Relaxed point defects in SiC (P63mc)

Each is one defect in a periodic cell, named by the atoms that it adds and removes. Nearby atoms may have rearranged, and its site needn't be the most stable one. Unless it was free, the lattice is the bulk crystal's, which may come from another functional.

Fe in place of one Si atom (C54FeSi53, charge +2, atomic moments summing to 2 μB), loosely relaxed in r2SCAN:
108
Lattice="9.2355 0 0 4.6178 7.9982 0 0 0 15.1064" pbc="T T T"
C 3.087 1.773 0.62
C 6.153 1.774 0.62
C 9.239 1.77 0.645
C 4.618 4.442 0.625
C 7.697 4.445 0.622
C 10.777 4.446 0.625
C 6.165 7.101 0.621
C 9.237 7.106 0.626
C 12.31 7.102 0.624
Si 3.104 1.819 2.483
Si 6.136 1.821 2.484
Fe 9.243 1.77 2.52
Si 4.613 4.45 2.507
Si 7.654 4.443 2.489
Si 10.805 4.451 2.493
Si 6.142 7.071 2.486
Si 9.239 7.105 2.501
Si 12.32 7.078 2.491
C 1.553 0.889 3.144
C 4.618 0.884 3.147
C 7.686 0.905 3.144
C 9.224 3.548 3.145
C 3.078 3.564 3.146
C 6.144 3.566 3.148
C 4.613 6.225 3.145
C 7.701 6.223 3.145
C 10.769 6.224 3.144
Si 4.614 0.903 5.043
Si 3.079 3.565 5.043
Si 6.146 3.566 5.044
Si 4.613 6.222 5.042
Si 7.685 6.222 5.038
Si 10.777 6.223 5.033
Si 1.525 0.903 5.084
Si 7.706 0.909 5.081
Si 9.228 3.539 5.08
C 3.073 0.007 5.648
C 6.152 0.008 5.643
C 9.23 5.341 5.641
C 9.228 0.006 5.663
C 4.61 2.678 5.657
C 7.682 2.681 5.667
C 10.772 2.679 5.664
C 6.148 5.343 5.656
C 12.308 5.342 5.656
Si 3.074 0.006 7.561
Si 6.156 0.007 7.56
Si 9.232 0.002 7.568
Si 4.614 2.674 7.557
Si 7.688 2.674 7.571
Si 10.775 2.673 7.569
Si 6.151 5.337 7.557
Si 9.233 5.334 7.56
Si 12.312 5.337 7.556
C 1.538 0.891 8.182
C 4.617 0.892 8.175
C 7.695 0.892 8.182
C 3.078 3.559 8.181
C 6.153 3.559 8.183
C 9.234 3.556 8.181
C 4.616 6.223 8.181
C 7.694 6.222 8.175
C 10.774 6.223 8.175
Si 1.541 0.887 10.073
Si 4.619 0.887 10.069
Si 7.696 0.887 10.073
Si 3.08 3.554 10.07
Si 6.156 3.555 10.072
Si 9.236 3.555 10.072
Si 4.618 6.219 10.07
Si 7.698 6.22 10.069
Si 10.775 6.22 10.069
C 3.08 1.774 10.695
C 6.161 1.774 10.695
C 9.238 1.773 10.696
C 4.62 4.44 10.692
C 7.699 4.438 10.695
C 10.778 4.438 10.695
C 6.158 7.106 10.695
C 9.238 7.105 10.692
C 12.318 7.106 10.695
Si 3.086 1.766 12.576
Si 6.158 1.766 12.576
Si 9.24 1.772 12.575
Si 4.622 4.437 12.571
Si 7.703 4.442 12.576
Si 10.776 4.443 12.577
Si 6.168 7.102 12.577
Si 9.24 7.103 12.574
Si 12.312 7.102 12.578
C 1.541 2.654 13.214
C 4.625 2.657 13.202
C 7.708 2.654 13.214
C 3.086 5.321 13.204
C 6.163 5.321 13.203
C 9.242 5.324 13.207
C 4.624 7.994 13.215
C 7.704 7.987 13.207
C 10.78 7.987 13.207
Si 1.581 2.684 15.096
Si 4.621 2.668 15.078
Si 7.663 2.682 15.094
Si 3.085 5.324 15.082
Si 6.155 5.323 15.08
Si 9.239 5.333 15.086
Si 4.62 7.945 15.099
Si 7.706 7.989 15.086
Si 10.772 7.989 15.086

Fe in place of one Si atom (C54FeSi53, charge -4, atomic moments summing to 3.4 μB), loosely relaxed in r2SCAN:
108
Lattice="9.2355 0 0 4.6178 7.9982 0 0 0 15.1064" pbc="T T T"
Si 7.731 2.648 0.005
Si 4.622 2.65 0.002
Si 10.751 2.652 0.006
Si 6.168 5.343 0.014
Si 9.244 5.314 0.003
Si 12.314 5.348 0.015
Si 7.687 7.965 0.004
Si 10.8 7.963 0.003
C 3.078 1.768 0.622
C 6.162 1.768 0.622
C 4.622 4.434 0.623
C 7.696 4.434 0.627
C 10.784 4.436 0.627
C 9.241 7.105 0.627
C 9.241 1.903 0.679
C 6.251 7.042 0.67
C 12.228 7.042 0.672
Si 3.073 1.784 2.503
Si 6.161 1.785 2.503
Si 9.235 1.798 2.497
Si 4.618 4.461 2.501
Si 7.697 4.462 2.508
Si 10.774 4.462 2.507
Si 6.155 7.11 2.48
Si 9.234 7.116 2.513
Si 12.315 7.109 2.481
C 1.535 0.901 3.143
C 4.616 0.908 3.142
C 7.693 0.901 3.145
C 3.076 3.571 3.14
C 6.155 3.571 3.141
C 4.615 6.234 3.146
C 9.233 3.585 3.168
C 7.702 6.239 3.165
C 10.762 6.241 3.168
Si 1.535 0.913 5.017
Si 4.613 0.912 5.023
Si 7.689 0.913 5.018
Si 3.072 3.581 5.022
Si 6.154 3.58 5.023
Si 9.23 3.587 5.033
Si 4.613 6.243 5.017
Si 7.698 6.244 5.03
Si 10.762 6.245 5.032
C 3.07 0.031 5.66
C 6.149 0.031 5.661
C 9.228 0.029 5.654
C 4.61 2.697 5.658
C 7.688 2.695 5.66
C 10.768 2.695 5.658
C 6.149 5.362 5.66
C 9.227 5.361 5.674
C 12.306 5.362 5.659
Si 3.075 0.017 7.556
Si 6.153 0.016 7.557
Si 9.231 0.017 7.551
Si 4.613 2.684 7.558
Si 7.693 2.683 7.556
Si 10.771 2.684 7.555
Si 6.154 5.349 7.556
Si 9.233 5.348 7.558
Si 12.309 5.35 7.556
C 1.538 0.9 8.175
C 4.616 0.9 8.182
C 7.694 0.9 8.175
C 3.077 3.567 8.182
C 6.155 3.566 8.182
C 9.234 3.569 8.175
C 4.616 6.232 8.177
C 7.698 6.23 8.175
C 10.769 6.231 8.176
Si 1.538 0.881 10.069
Si 4.619 0.882 10.075
Si 7.7 0.881 10.068
Si 3.08 3.549 10.075
Si 6.159 3.548 10.075
Si 9.236 3.549 10.063
Si 4.62 6.218 10.072
Si 7.702 6.212 10.064
Si 10.772 6.213 10.064
C 3.08 1.763 10.694
C 6.161 1.763 10.695
C 9.239 1.778 10.672
C 4.621 4.43 10.695
C 7.702 4.43 10.692
C 10.776 4.43 10.692
C 6.175 7.088 10.67
C 9.239 7.095 10.693
C 12.304 7.089 10.67
Si 3.077 1.747 12.589
Si 6.171 1.748 12.589
Si 9.244 1.722 12.578
Si 4.624 4.427 12.59
Si 7.701 4.414 12.586
Si 10.786 4.415 12.587
Si 6.143 7.087 12.569
Si 9.243 7.088 12.588
Si 12.346 7.087 12.571
C 4.631 7.956 13.069
C 1.543 2.633 13.207
C 4.627 2.634 13.21
C 7.711 2.633 13.208
C 3.086 5.301 13.213
C 6.17 5.299 13.213
C 9.245 5.301 13.207
C 7.703 7.963 13.207
C 10.789 7.963 13.207
Fe 9.243 0.018 15.092

Fe in place of one Si atom (C54FeSi53, charge -3, atomic moments summing to 3.3 μB), relaxed in r2SCAN:
108
Lattice="9.2355 0 0 4.6178 7.9982 0 0 0 15.1064" pbc="T T T"
Si 4.622 2.655 0
Si 7.724 2.655 0.008
Si 10.757 2.655 0.011
Si 6.168 5.348 0.014
Si 9.243 5.32 0.005
Si 12.315 5.352 0.017
Si 7.686 7.968 0.005
Si 10.8 7.967 0.006
C 3.081 1.77 0.624
C 6.16 1.771 0.623
C 4.622 4.438 0.624
C 7.696 4.438 0.627
C 10.783 4.439 0.627
C 9.241 7.109 0.628
C 9.239 1.905 0.683
C 6.246 7.049 0.667
C 12.234 7.049 0.672
Si 3.072 1.78 2.504
Si 6.161 1.781 2.504
Si 9.234 1.795 2.502
Si 4.618 4.457 2.501
Si 7.699 4.457 2.508
Si 10.772 4.457 2.508
Si 6.156 7.107 2.481
Si 9.235 7.111 2.512
Si 12.314 7.107 2.483
C 1.536 0.896 3.145
C 4.615 0.902 3.143
C 7.693 0.897 3.147
C 3.076 3.566 3.141
C 6.155 3.566 3.142
C 4.615 6.23 3.146
C 9.233 3.579 3.17
C 7.701 6.234 3.165
C 10.764 6.234 3.167
Si 1.535 0.903 5.018
Si 4.612 0.903 5.024
Si 7.689 0.904 5.02
Si 3.072 3.571 5.022
Si 6.154 3.571 5.023
Si 9.23 3.578 5.034
Si 4.613 6.235 5.018
Si 7.698 6.235 5.03
Si 10.763 6.235 5.031
C 3.071 0.021 5.66
C 6.148 0.02 5.66
C 9.227 0.019 5.655
C 4.61 2.686 5.657
C 7.688 2.685 5.659
C 10.768 2.684 5.659
C 6.149 5.351 5.658
C 9.228 5.352 5.673
C 12.307 5.351 5.658
Si 9.231 0.013 7.549
Si 3.075 0.012 7.553
Si 6.153 0.012 7.553
Si 4.614 2.679 7.554
Si 7.693 2.679 7.553
Si 10.77 2.679 7.552
Si 6.154 5.345 7.552
Si 9.232 5.344 7.553
Si 12.309 5.346 7.551
C 1.538 0.898 8.176
C 4.616 0.897 8.182
C 7.694 0.898 8.174
C 3.077 3.564 8.181
C 6.155 3.564 8.181
C 9.234 3.567 8.174
C 4.616 6.229 8.175
C 7.698 6.227 8.175
C 10.77 6.228 8.174
Si 1.538 0.883 10.07
Si 4.619 0.886 10.075
Si 7.699 0.884 10.068
Si 3.08 3.553 10.075
Si 6.159 3.553 10.075
Si 9.236 3.553 10.064
Si 4.619 6.221 10.071
Si 7.702 6.216 10.064
Si 10.773 6.217 10.063
C 3.08 1.769 10.694
C 6.161 1.769 10.695
C 9.239 1.782 10.671
C 4.621 4.436 10.694
C 7.702 4.436 10.693
C 10.776 4.436 10.692
C 6.175 7.093 10.669
C 9.24 7.1 10.693
C 12.304 7.093 10.67
Si 9.244 1.734 12.578
Si 3.077 1.755 12.592
Si 6.17 1.755 12.592
Si 4.624 4.433 12.593
Si 7.701 4.422 12.591
Si 10.785 4.423 12.591
Si 6.148 7.095 12.571
Si 9.244 7.095 12.591
Si 12.341 7.095 12.574
C 4.63 7.962 13.064
C 1.543 2.641 13.21
C 4.626 2.642 13.208
C 7.711 2.64 13.209
C 3.085 5.309 13.213
C 6.169 5.308 13.211
C 9.245 5.308 13.209
C 7.705 7.971 13.208
C 10.788 7.971 13.208
Fe 9.244 0.041 15.073

Fe in place of one Si atom (C54FeSi53, charge -1, atomic moments summing to 4.2 μB), relaxed in r2SCAN:
108
Lattice="9.2355 0 0 4.6178 7.9982 0 0 0 15.1064" pbc="T T T"
Si 7.714 2.66 0.004
Si 10.766 2.662 0.006
Si 6.171 5.333 0.002
Si 9.243 5.324 0.003
Si 12.309 5.336 0.004
Si 7.699 7.985 0.001
Si 10.786 7.985 0.001
C 3.081 1.775 0.624
C 6.159 1.776 0.622
C 4.621 4.443 0.623
C 7.699 4.437 0.628
C 10.78 4.438 0.628
C 9.241 7.108 0.628
C 9.239 1.872 0.664
C 6.249 7.055 0.665
C 12.232 7.057 0.664
Si 3.076 1.777 2.507
Si 6.16 1.778 2.506
Si 9.235 1.787 2.506
Si 4.619 4.45 2.507
Si 7.7 4.446 2.513
Si 10.772 4.446 2.512
Si 6.166 7.107 2.508
Si 9.236 7.107 2.514
Si 12.307 7.108 2.507
C 1.537 0.893 3.143
C 4.616 0.894 3.141
C 7.694 0.894 3.144
C 3.078 3.559 3.14
C 6.154 3.559 3.141
C 4.616 6.227 3.142
C 9.234 3.567 3.16
C 7.702 6.221 3.161
C 10.767 6.222 3.161
Si 1.535 0.897 5.023
Si 4.613 0.897 5.025
Si 7.692 0.898 5.023
Si 3.074 3.563 5.024
Si 6.153 3.564 5.024
Si 9.231 3.567 5.032
Si 4.614 6.229 5.023
Si 7.696 6.227 5.033
Si 10.767 6.227 5.033
C 3.072 0.013 5.658
C 6.15 0.013 5.657
C 9.228 0.013 5.655
C 4.611 2.679 5.656
C 7.688 2.679 5.657
C 10.769 2.678 5.657
C 6.15 5.344 5.658
C 9.229 5.344 5.668
C 12.308 5.344 5.657
Si 3.075 0.008 7.547
Si 6.153 0.008 7.547
Si 9.232 0.008 7.545
Si 4.614 2.674 7.548
Si 7.692 2.675 7.547
Si 10.771 2.674 7.547
Si 6.153 5.34 7.547
Si 9.232 5.34 7.548
Si 12.31 5.34 7.547
C 1.538 0.894 8.177
C 4.616 0.894 8.182
C 7.694 0.894 8.177
C 3.077 3.56 8.181
C 6.155 3.559 8.182
C 9.234 3.562 8.177
C 4.616 6.225 8.178
C 7.696 6.225 8.177
C 10.771 6.225 8.177
Si 1.539 0.888 10.068
Si 4.619 0.888 10.073
Si 7.699 0.888 10.067
Si 3.079 3.556 10.071
Si 6.158 3.556 10.073
Si 9.237 3.557 10.064
Si 4.619 6.223 10.068
Si 7.701 6.219 10.065
Si 10.774 6.219 10.064
C 3.081 1.775 10.696
C 6.161 1.774 10.695
C 9.239 1.785 10.678
C 4.62 4.441 10.695
C 7.701 4.441 10.694
C 10.777 4.441 10.695
C 6.17 7.101 10.677
C 9.24 7.105 10.694
C 12.308 7.101 10.678
Si 3.08 1.769 12.591
Si 6.166 1.77 12.59
Si 9.241 1.764 12.578
Si 4.624 4.442 12.59
Si 7.701 4.435 12.589
Si 10.781 4.436 12.59
Si 6.158 7.106 12.576
Si 9.242 7.105 12.59
Si 12.326 7.107 12.577
C 4.628 7.987 13.096
C 1.545 2.656 13.209
C 4.626 2.657 13.208
C 7.706 2.655 13.208
C 3.085 5.324 13.208
C 6.168 5.323 13.208
C 9.243 5.322 13.209
C 7.704 7.986 13.208
C 10.784 7.987 13.208
Si 4.622 2.662 15.105
Fe 4.626 7.99 15.097

Fe in place of one Si atom (C54FeSi53, charge +1, atomic moments summing to 1 μB), relaxed in r2SCAN:
108
Lattice="9.2355 0 0 4.6178 7.9982 0 0 0 15.1064" pbc="T T T"
Si 7.687 2.668 0.003
C 3.09 1.775 0.624
C 6.158 1.775 0.625
C 9.252 1.763 0.639
C 4.62 4.441 0.63
C 7.699 4.439 0.628
C 10.778 4.443 0.632
C 6.163 7.097 0.625
C 9.239 7.106 0.631
C 12.314 7.102 0.631
Si 3.095 1.807 2.495
Si 6.145 1.809 2.498
Fe 9.244 1.769 2.521
Si 7.669 4.44 2.503
Si 10.787 4.443 2.508
Si 4.612 4.45 2.515
Si 6.147 7.083 2.498
Si 9.238 7.108 2.511
Si 12.319 7.099 2.506
C 1.551 0.887 3.134
C 4.618 0.888 3.148
C 3.076 3.565 3.147
C 6.143 3.567 3.148
C 4.612 6.227 3.146
C 7.699 6.223 3.147
C 10.77 6.225 3.148
C 7.685 0.914 3.157
C 9.214 3.549 3.158
Si 4.613 0.9 5.041
Si 3.075 3.564 5.04
Si 6.148 3.565 5.041
Si 4.612 6.227 5.04
Si 7.688 6.225 5.037
Si 10.772 6.227 5.036
Si 1.523 0.904 5.059
Si 7.7 0.907 5.066
Si 9.227 3.547 5.064
C 3.068 0.011 5.653
C 6.149 0.009 5.655
C 9.228 0.01 5.665
C 4.609 2.678 5.659
C 7.683 2.681 5.673
C 10.769 2.678 5.666
C 6.148 5.345 5.659
C 9.229 5.343 5.653
C 12.307 5.344 5.658
Si 3.072 0.007 7.559
Si 6.155 0.007 7.56
Si 9.232 0.004 7.564
Si 4.614 2.673 7.556
Si 7.689 2.674 7.567
Si 10.773 2.673 7.564
Si 6.152 5.338 7.556
Si 9.232 5.336 7.559
Si 12.311 5.338 7.555
C 1.537 0.892 8.187
C 4.616 0.892 8.181
C 7.695 0.892 8.188
C 3.078 3.559 8.184
C 6.153 3.559 8.187
C 9.234 3.557 8.187
C 4.615 6.223 8.184
C 7.694 6.223 8.181
C 10.774 6.223 8.182
Si 1.542 0.886 10.076
Si 4.619 0.886 10.073
Si 7.698 0.886 10.077
Si 3.081 3.554 10.073
Si 6.157 3.554 10.075
Si 9.238 3.553 10.076
Si 4.619 6.219 10.072
Si 7.699 6.22 10.073
Si 10.776 6.22 10.073
C 3.082 1.773 10.698
C 6.162 1.773 10.7
C 9.24 1.772 10.702
C 4.621 4.44 10.698
C 7.7 4.438 10.7
C 10.779 4.438 10.7
C 6.16 7.104 10.699
C 9.24 7.104 10.698
C 12.319 7.104 10.7
Si 3.088 1.766 12.583
Si 6.163 1.766 12.585
Si 9.244 1.768 12.587
Si 4.624 4.436 12.58
Si 7.705 4.437 12.585
Si 10.779 4.439 12.584
Si 6.167 7.1 12.584
Si 9.241 7.102 12.583
Si 12.317 7.101 12.585
C 1.548 2.654 13.214
C 4.628 2.655 13.207
C 7.71 2.651 13.219
C 3.087 5.32 13.211
C 6.166 5.318 13.209
C 9.244 5.322 13.214
C 4.627 7.987 13.215
C 7.706 7.986 13.213
C 10.783 7.985 13.214
Si 1.569 2.673 15.104
Si 4.626 2.665 15.09
Si 3.084 5.324 15.096
Si 6.161 5.32 15.092
Si 9.24 5.328 15.099
Si 4.623 7.962 15.105
Si 7.704 7.989 15.099
Si 10.778 7.99 15.099

Au in place of one Si atom (AuC54Si53, charge -1), relaxed in r2SCAN:
108
Lattice="9.2355 0 0 4.6178 7.9982 0 0 0 15.1064" pbc="T T T"
Si 3.061 0.004 0.007
Si 4.598 2.659 0
Si 6.152 5.345 0.001
C 9.171 1.807 0.359
C 3.046 1.786 0.637
C 6.14 1.779 0.61
C 4.613 4.443 0.623
C 7.686 4.454 0.612
C 10.773 4.454 0.616
C 6.133 7.128 0.639
C 9.224 7.113 0.626
C 12.302 7.099 0.614
Si 3.074 1.793 2.535
Si 6.169 1.759 2.496
Au 9.249 1.768 2.489
Si 4.639 4.431 2.515
Si 7.73 4.451 2.504
Si 10.792 4.471 2.512
Si 6.149 7.103 2.539
Si 9.244 7.099 2.518
Si 12.304 7.07 2.507
C 6.187 3.543 3.131
C 3.094 3.569 3.145
C 4.617 6.203 3.147
C 7.699 6.226 3.148
C 10.779 6.222 3.14
C 7.551 0.715 3.196
C 4.618 0.884 3.151
C 9.304 3.775 3.197
C 1.693 0.794 3.302
Si 4.624 0.886 5.044
Si 7.706 0.865 5.034
Si 6.177 3.55 5.02
Si 3.086 3.559 5.03
Si 9.265 3.572 5.026
Si 4.623 6.22 5.03
Si 7.707 6.227 5.038
Si 10.775 6.226 5.024
Si 1.566 0.881 5.099
C 7.715 2.664 5.642
C 6.151 0.001 5.682
C 1.553 2.676 5.676
C 4.627 2.674 5.656
C 6.162 5.333 5.656
C 12.315 5.34 5.66
C 9.238 5.351 5.685
C 4.625 7.993 5.677
C 7.722 7.993 5.708
Si 4.621 2.67 7.547
Si 7.702 2.667 7.536
Si 6.16 5.335 7.547
Si 12.312 5.338 7.549
Si 6.153 0.002 7.558
Si 10.779 2.675 7.555
Si 9.235 5.342 7.557
Si 4.617 7.997 7.557
Si 7.708 7.996 7.571
C 1.542 0.891 8.188
C 4.622 0.894 8.195
C 7.698 0.891 8.184
C 3.085 3.558 8.186
C 6.163 3.554 8.177
C 9.237 3.556 8.183
C 4.62 6.218 8.186
C 7.696 6.22 8.194
C 10.777 6.222 8.191
Si 1.535 0.89 10.072
Si 4.616 0.89 10.07
Si 7.694 0.89 10.068
Si 3.078 3.555 10.069
Si 6.158 3.554 10.063
Si 9.232 3.555 10.067
Si 4.617 6.22 10.07
Si 7.694 6.221 10.069
Si 10.772 6.221 10.069
C 3.079 1.773 10.693
C 6.15 1.773 10.687
C 9.233 1.776 10.694
C 4.62 4.439 10.695
C 7.695 4.447 10.687
C 10.774 4.443 10.689
C 6.159 7.107 10.692
C 9.233 7.108 10.697
C 12.311 7.105 10.689
Si 3.073 1.776 12.579
Si 6.143 1.777 12.57
Si 9.222 1.778 12.592
Si 4.616 4.439 12.585
Si 7.685 4.447 12.57
Si 10.773 4.44 12.575
Si 6.15 7.106 12.578
Si 9.231 7.107 12.587
Si 12.312 7.103 12.575
C 1.547 2.667 13.178
C 4.609 2.658 13.208
C 7.661 2.678 13.158
C 3.078 5.323 13.198
C 6.154 5.331 13.209
C 9.233 5.324 13.201
C 4.615 7.975 13.177
C 7.691 7.993 13.212
C 10.775 7.992 13.201
Si 7.664 2.683 15.046
Si 9.207 0.01 15.081
Si 10.743 2.68 15.08
Si 9.231 5.331 15.099
Si 12.307 5.329 15.092
Si 10.769 7.994 15.1

Au in place of one Si atom (AuC54Si53, charge +1, atomic moments summing to 1.2 μB), loosely relaxed in r2SCAN:
108
Lattice="9.2355 0 0 4.6178 7.9982 0 0 0 15.1064" pbc="T T T"
C 9.224 1.778 0.39
C 3.071 1.779 0.621
C 6.155 1.778 0.617
C 4.618 4.442 0.622
C 7.695 4.443 0.62
C 10.774 4.446 0.623
C 6.152 7.112 0.625
C 9.234 7.109 0.625
C 12.311 7.104 0.623
Si 3.105 1.815 2.494
Si 6.136 1.803 2.489
Au 9.243 1.76 2.505
Si 4.62 4.444 2.507
Si 7.678 4.46 2.499
Si 10.795 4.475 2.507
Si 6.152 7.066 2.501
Si 9.241 7.1 2.506
Si 12.3 7.068 2.503
C 3.079 3.568 3.145
C 6.159 3.56 3.142
C 4.612 6.219 3.147
C 10.769 6.226 3.149
C 1.704 0.787 3.248
C 7.537 0.767 3.225
C 4.618 0.877 3.159
C 9.256 3.758 3.22
C 7.705 6.227 3.153
Si 3.078 3.563 5.04
Si 6.157 3.56 5.038
Si 4.615 6.223 5.04
Si 7.694 6.225 5.048
Si 10.772 6.226 5.04
Si 1.549 0.89 5.106
Si 4.617 0.896 5.057
Si 7.687 0.887 5.089
Si 9.237 3.575 5.078
C 3.089 0 5.686
C 6.14 0 5.681
C 9.232 0.003 5.67
C 4.615 2.678 5.658
C 7.694 2.676 5.661
C 10.774 2.679 5.667
C 6.153 5.34 5.658
C 12.309 5.342 5.659
C 9.231 5.358 5.68
Si 3.081 0.002 7.574
Si 6.151 0.002 7.572
Si 9.232 0 7.567
Si 4.615 2.672 7.557
Si 7.693 2.672 7.561
Si 10.774 2.675 7.564
Si 6.154 5.337 7.556
Si 9.233 5.343 7.569
Si 12.31 5.338 7.556
C 1.539 0.892 8.183
C 4.617 0.894 8.189
C 7.695 0.891 8.184
C 3.079 3.559 8.182
C 6.156 3.558 8.181
C 9.234 3.558 8.182
C 4.616 6.22 8.183
C 7.693 6.222 8.188
C 10.775 6.222 8.188
Si 1.538 0.887 10.07
Si 4.618 0.888 10.071
Si 7.696 0.888 10.07
Si 3.079 3.556 10.069
Si 6.157 3.555 10.068
Si 9.235 3.554 10.068
Si 4.618 6.219 10.069
Si 7.696 6.22 10.069
Si 10.774 6.221 10.07
C 3.081 1.773 10.688
C 6.157 1.773 10.689
C 9.237 1.774 10.689
C 4.62 4.44 10.693
C 7.699 4.442 10.689
C 10.776 4.442 10.688
C 6.161 7.105 10.689
C 9.236 7.106 10.695
C 12.314 7.105 10.689
Si 3.086 1.769 12.568
Si 6.153 1.769 12.568
Si 9.237 1.77 12.571
Si 4.621 4.438 12.575
Si 7.697 4.444 12.568
Si 10.779 4.444 12.568
Si 6.163 7.099 12.569
Si 9.238 7.105 12.579
Si 12.312 7.098 12.569
C 1.552 2.663 13.175
C 4.621 2.656 13.202
C 7.69 2.663 13.174
C 3.083 5.322 13.203
C 6.163 5.323 13.205
C 9.24 5.322 13.202
C 4.622 7.976 13.175
C 7.699 7.989 13.206
C 10.781 7.989 13.204
Si 1.561 2.687 15.057
Si 4.616 2.665 15.085
Si 7.667 2.682 15.051
Si 3.079 5.327 15.087
Si 6.158 5.329 15.089
Si 9.237 5.33 15.089
Si 4.611 7.961 15.058
Si 7.696 7.993 15.093
Si 10.775 7.991 15.09

Au in place of one Si atom (AuC54Si53, charge +3), relaxed in r2SCAN:
108
Lattice="9.2355 0 0 4.6178 7.9982 0 0 0 15.1064" pbc="T T T"
C 9.236 1.777 0.434
C 3.082 1.776 0.618
C 6.153 1.776 0.618
C 4.617 4.444 0.622
C 7.696 4.447 0.621
C 10.773 4.449 0.625
C 6.161 7.106 0.621
C 9.235 7.109 0.627
C 12.308 7.107 0.626
Si 3.125 1.828 2.479
Si 6.115 1.828 2.481
Au 9.25 1.76 2.517
Si 4.61 4.451 2.503
Si 7.643 4.459 2.488
Si 10.806 4.476 2.499
Si 6.151 7.047 2.485
Si 9.241 7.101 2.499
Si 12.3 7.062 2.498
C 3.075 3.567 3.147
C 6.142 3.568 3.148
C 4.61 6.226 3.147
C 1.713 0.791 3.224
C 7.526 0.801 3.218
C 4.618 0.873 3.161
C 9.228 3.74 3.215
C 7.709 6.225 3.159
C 10.763 6.227 3.155
Si 3.077 3.565 5.044
Si 6.144 3.565 5.045
Si 4.611 6.221 5.043
Si 10.776 6.222 5.042
Si 1.541 0.892 5.117
Si 4.613 0.903 5.059
Si 7.688 0.899 5.11
Si 9.225 3.557 5.107
Si 7.683 6.221 5.051
C 9.228 0.004 5.665
C 4.609 2.677 5.659
C 7.681 2.68 5.668
C 10.771 2.678 5.666
C 6.147 5.341 5.659
C 12.307 5.341 5.659
C 9.229 5.356 5.664
C 7.703 7.996 5.674
C 10.755 7.995 5.667
Si 3.079 0.001 7.578
Si 6.155 0.002 7.577
Si 4.615 2.674 7.56
Si 7.687 2.674 7.573
Si 10.777 2.673 7.573
Si 6.15 5.334 7.56
Si 9.235 5.334 7.578
Si 12.314 5.334 7.56
Si 13.85 7.996 7.572
C 1.538 0.89 8.181
C 4.618 0.893 8.18
C 7.695 0.891 8.182
C 3.079 3.557 8.181
C 6.153 3.558 8.182
C 9.233 3.555 8.181
C 4.616 6.221 8.181
C 7.692 6.219 8.18
C 10.776 6.22 8.181
Si 1.544 0.886 10.07
Si 4.621 0.885 10.07
Si 7.696 0.886 10.07
Si 3.083 3.554 10.068
Si 6.156 3.555 10.07
Si 9.238 3.556 10.07
Si 4.62 6.216 10.068
Si 7.702 6.219 10.071
Si 10.775 6.22 10.073
C 3.083 1.774 10.689
C 6.161 1.775 10.692
C 9.239 1.774 10.684
C 4.621 4.44 10.691
C 7.7 4.438 10.691
C 10.779 4.438 10.69
C 6.16 7.106 10.689
C 9.24 7.106 10.693
C 12.319 7.105 10.69
Si 3.095 1.763 12.567
Si 6.155 1.763 12.567
Si 9.243 1.772 12.558
Si 4.624 4.437 12.567
Si 7.706 4.449 12.568
Si 10.78 4.45 12.568
Si 6.177 7.098 12.568
Si 9.241 7.104 12.574
Si 12.308 7.097 12.569
C 1.548 2.659 13.181
C 4.627 2.657 13.2
C 7.705 2.658 13.186
C 3.087 5.322 13.203
C 6.165 5.322 13.201
C 9.243 5.325 13.204
C 4.624 7.989 13.182
C 7.705 7.989 13.205
C 10.781 7.989 13.205
Si 1.593 2.699 15.061
Si 4.619 2.67 15.073
Si 7.647 2.694 15.061
Si 3.082 5.327 15.078
Si 6.154 5.325 15.076
Si 9.238 5.336 15.082
Si 4.616 7.928 15.065
Si 7.704 7.992 15.083
Si 10.771 7.991 15.083
